Relaxed structures: P-3m1 Cs2PtC2(10-10) on I-4 Cu2ZnSnS4(100)

2 cells of Cs2PtC2(10-10) on 1 of Cu2ZnSnS4(100), with [1-210] along [010]; the film is strained by +3.6% and −4.3% in the plane and +1.2% along its normal. The learned potential PET-MAD placed the film on the substrate, for up to three pairs of terminations. DFT then relaxed up to 6 Å on each side of the interface, with the rest of the substrate held and the rest of the film rigid, and the same atoms of each slab alone.

The interface (20 C, 20 Cs, 18 Cu, 10 Pt, 36 S, 9 Sn and 9 Zn atoms), relaxed in r2SCAN+rVV10:
122
Lattice="5.3958 0 0 0 10.7689 0 0 0 64" pbc="T T F"
S 1.843 4.797 7.069
S 3.369 6.274 7.173
Sn 2.123 8.341 8.284
Zn 5.387 5.524 8.459
Cu 2.264 3.329 8.659
Cu 0.347 10.395 9.049
S 1.499 1.409 9.592
S 4.068 4.079 9.745
S 4.008 9.297 9.757
S 1.252 6.74 9.968
Sn 0.036 2.68 11.147
Cu 2.706 5.37 11.062
Zn 2.773 10.751 11.055
Cu 5.345 8.118 11.21
S 4.066 6.667 12.414
S 1.294 9.521 12.425
S 4.011 1.289 12.54
S 1.458 4.083 12.523
Cu 0 0 13.82
Cu 2.698 2.692 13.82
Zn 0 5.385 13.82
Sn 2.698 8.077 13.82
S 1.393 1.3 15.09
S 3.968 4.085 15.125
S 1.305 6.684 15.247
S 4.125 9.469 15.213
Zn 2.698 0 16.518
Sn 0 2.692 16.518
Cu 2.698 5.385 16.518
Cu 0 8.077 16.518
S 4.091 6.684 17.788
S 1.27 9.469 17.823
S 4.003 1.3 17.945
S 1.428 4.085 17.91
Cu 0 0 19.215
Cu 2.698 2.692 19.215
Zn 0 5.385 19.215
Sn 2.698 8.077 19.215
S 1.393 1.3 20.486
S 3.968 4.085 20.521
S 1.305 6.684 20.643
S 4.125 9.469 20.608
Zn 2.698 0 21.913
Sn 0 2.692 21.913
Cu 2.698 5.385 21.913
Cu 0 8.077 21.913
S 4.091 6.684 23.184
S 1.27 9.469 23.218
S 4.003 1.3 23.341
S 1.428 4.085 23.306
Cu 0 0 24.611
Cu 2.698 2.692 24.611
Zn 0 5.385 24.611
Sn 2.698 8.077 24.611
S 1.358 1.336 25.86
S 3.986 4.064 25.92
S 1.311 6.681 26.031
S 4.111 9.487 25.992
Zn 2.61 0.013 27.282
Cu 2.717 5.406 27.315
Cu 5.355 8.052 27.312
Sn 0.029 2.713 27.381
S 1.289 9.416 28.546
S 4.115 6.66 28.558
S 1.491 4.128 28.725
S 3.916 1.312 28.77
Cu 4.801 10.151 29.431
Cu 3.19 3.212 29.815
Zn 0.127 5.556 30.139
Sn 3.015 8.358 30.08
S 4.289 4.114 31.403
S 1.46 7.002 31.352
Cs 4.213 1.33 33.365
Cs 4.176 6.719 33.614
C 1.498 1.98 35.499
C 1.495 3.266 35.5
C 1.496 8.652 35.524
Pt 1.499 10.704 35.508
Pt 1.492 5.316 35.565
C 1.492 7.368 35.574
Cs 4.193 3.788 37.132
Cs 4.195 9.188 37.147
Cs 1.503 1.313 38.774
Cs 1.503 6.686 38.804
C 4.184 1.851 40.478
C 4.282 3.121 40.464
Pt 4.232 5.181 40.47
C 4.184 7.235 40.478
C 4.282 8.506 40.464
Pt 4.232 10.566 40.47
Cs 1.561 3.713 42.149
Cs 1.561 9.098 42.149
Cs 4.22 1.252 43.738
Cs 4.22 6.637 43.738
C 1.486 1.851 45.421
C 1.584 3.121 45.406
Pt 1.534 5.181 45.413
C 1.486 7.235 45.421
C 1.584 8.506 45.406
Pt 1.534 10.566 45.413
Cs 4.258 3.713 47.092
Cs 4.258 9.098 47.092
Cs 1.522 1.252 48.68
Cs 1.522 6.637 48.68
C 4.282 3.121 50.349
C 4.282 8.506 50.349
C 4.184 1.851 50.364
Pt 4.232 5.181 50.355
C 4.184 7.235 50.364
Pt 4.232 10.566 50.355
Cs 1.561 3.713 52.035
Cs 1.561 9.098 52.035
Cs 4.272 1.173 53.575
Cs 4.272 6.557 53.575
C 1.568 1.891 55.288
C 1.568 3.167 55.257
Pt 1.566 5.226 55.295
C 1.568 7.275 55.288
C 1.568 8.551 55.257
Pt 1.566 10.61 55.295
Cs 4.273 3.446 56.91
Cs 4.273 8.83 56.91

The strained slab of P-3m1 Cs2PtC2(10-10) alone (20 C, 20 Cs and 10 Pt atoms), relaxed in r2SCAN+rVV10:
50
Lattice="5.3958 0 0 0 10.7689 0 0 0 38.4" pbc="T T F"
Cs 4.166 1.556 7.726
Cs 4.166 6.94 7.726
C 1.469 1.884 9.327
C 1.47 3.163 9.292
Pt 1.47 5.215 9.306
C 1.469 7.269 9.327
C 1.47 8.547 9.292
Pt 1.47 10.599 9.306
Cs 4.176 3.867 11.035
Cs 4.176 9.251 11.035
Cs 1.501 1.339 12.586
Cs 1.501 6.723 12.586
C 4.189 1.892 14.282
C 4.287 3.163 14.268
Pt 4.237 5.223 14.274
C 4.189 7.276 14.282
C 4.287 8.547 14.268
Pt 4.237 10.607 14.274
Cs 1.566 3.754 15.953
Cs 1.566 9.139 15.953
Cs 4.225 1.294 17.542
Cs 4.225 6.678 17.542
C 1.492 1.892 19.225
C 1.589 3.163 19.21
Pt 1.539 5.223 19.217
C 1.492 7.276 19.225
C 1.589 8.547 19.21
Pt 1.539 10.607 19.217
Cs 4.264 3.754 20.896
Cs 4.264 9.139 20.896
Cs 1.527 1.294 22.484
Cs 1.527 6.678 22.484
C 4.189 1.892 24.168
C 4.287 3.163 24.153
Pt 4.237 5.223 24.16
C 4.189 7.276 24.168
C 4.287 8.547 24.153
Pt 4.237 10.607 24.16
Cs 1.566 3.754 25.839
Cs 1.566 9.139 25.839
Cs 4.277 1.214 27.379
Cs 4.277 6.598 27.379
C 1.573 1.932 29.092
C 1.573 3.208 29.061
Pt 1.571 5.267 29.099
C 1.573 7.316 29.092
C 1.573 8.592 29.061
Pt 1.571 10.652 29.099
Cs 4.278 3.487 30.714
Cs 4.278 8.872 30.714

The interface (20 C, 20 Cs, 18 Cu, 10 Pt, 36 S, 9 Sn and 9 Zn atoms), relaxed in r2SCAN+rVV10:
122
Lattice="5.3958 0 0 0 10.7689 0 0 0 64" pbc="T T F"
S 1.429 9.623 6.787
S 3.938 6.584 6.852
Sn 2.661 8.156 8.101
Cu 0.255 10.191 8.494
Zn 5.148 5.97 8.552
Cu 2.686 2.675 9.319
S 1.24 1.166 9.645
S 4.138 4.163 9.697
S 1.423 6.748 9.795
S 4.058 9.38 9.776
Cu 2.729 5.372 11.072
Cu 0.019 8.05 11.056
Zn 2.709 10.719 11.07
Sn 0.029 2.676 11.161
S 4.102 6.687 12.372
S 1.262 9.462 12.41
S 3.975 1.28 12.535
S 1.463 4.11 12.506
Cu 0 0 13.798
Cu 2.698 2.692 13.798
Zn 0 5.385 13.798
Sn 2.698 8.077 13.798
S 1.393 1.3 15.069
S 3.968 4.085 15.103
S 1.305 6.684 15.226
S 4.125 9.469 15.191
Zn 2.698 0 16.496
Sn 0 2.692 16.496
Cu 2.698 5.385 16.496
Cu 0 8.077 16.496
S 4.091 6.684 17.767
S 1.27 9.469 17.801
S 4.003 1.3 17.924
S 1.428 4.085 17.889
Cu 0 0 19.194
Cu 2.698 2.692 19.194
Zn 0 5.385 19.194
Sn 2.698 8.077 19.194
S 1.393 1.3 20.465
S 3.968 4.085 20.499
S 1.305 6.684 20.622
S 4.125 9.469 20.587
Zn 2.698 0 21.892
Sn 0 2.692 21.892
Cu 2.698 5.385 21.892
Cu 0 8.077 21.892
S 4.091 6.684 23.163
S 1.27 9.469 23.197
S 4.003 1.3 23.32
S 1.428 4.085 23.285
Cu 0 0 24.59
Cu 2.698 2.692 24.59
Zn 0 5.385 24.59
Sn 2.698 8.077 24.59
S 1.466 1.24 25.839
S 3.894 4.151 25.867
S 1.281 6.698 26.031
S 4.148 9.454 25.995
Sn 5.34 2.647 27.188
Cu 2.64 5.364 27.318
Cu 5.366 8.05 27.349
Zn 2.714 10.729 27.321
S 3.969 6.742 28.611
S 1.333 9.391 28.626
S 1.256 4.155 28.712
S 4.117 1.155 28.819
Cu 2.702 2.685 29.142
Zn 0.28 5.937 29.794
Cu 5.138 10.207 29.888
Sn 2.728 8.168 30.247
S 1.445 6.608 31.537
S 4.028 9.545 31.637
Cs 4.098 1.439 33.982
Cs 4.151 6.878 34.041
C 1.416 1.91 35.798
C 1.421 3.192 35.771
Pt 1.429 5.242 35.81
C 1.434 7.295 35.838
C 1.428 8.576 35.803
Pt 1.419 10.629 35.802
Cs 4.123 3.795 37.465
Cs 4.124 9.179 37.473
Cs 1.426 1.279 39.063
Cs 1.427 6.662 39.075
C 4.206 3.093 40.746
C 4.206 8.478 40.746
C 4.108 1.822 40.761
Pt 4.156 5.153 40.752
C 4.108 7.207 40.761
Pt 4.156 10.537 40.752
Cs 1.484 3.685 42.432
Cs 1.484 9.069 42.432
Cs 4.144 1.224 44.02
Cs 4.144 6.608 44.02
C 1.41 1.822 45.703
C 1.508 3.093 45.689
Pt 1.458 5.153 45.695
C 1.41 7.207 45.703
C 1.508 8.478 45.689
Pt 1.458 10.537 45.695
Cs 4.182 3.685 47.374
Cs 4.182 9.069 47.374
Cs 1.446 1.224 48.962
Cs 1.446 6.608 48.962
C 4.108 1.822 50.646
C 4.206 3.093 50.631
Pt 4.156 5.153 50.638
C 4.108 7.207 50.646
C 4.206 8.478 50.631
Pt 4.156 10.537 50.638
Cs 1.484 3.685 52.317
Cs 1.484 9.069 52.317
Cs 4.196 1.144 53.857
Cs 4.196 6.529 53.857
C 1.492 3.138 55.539
C 1.492 8.523 55.539
C 1.492 1.862 55.57
Pt 1.49 5.198 55.577
C 1.492 7.247 55.57
Pt 1.49 10.582 55.577
Cs 4.197 3.418 57.192
Cs 4.197 8.802 57.192
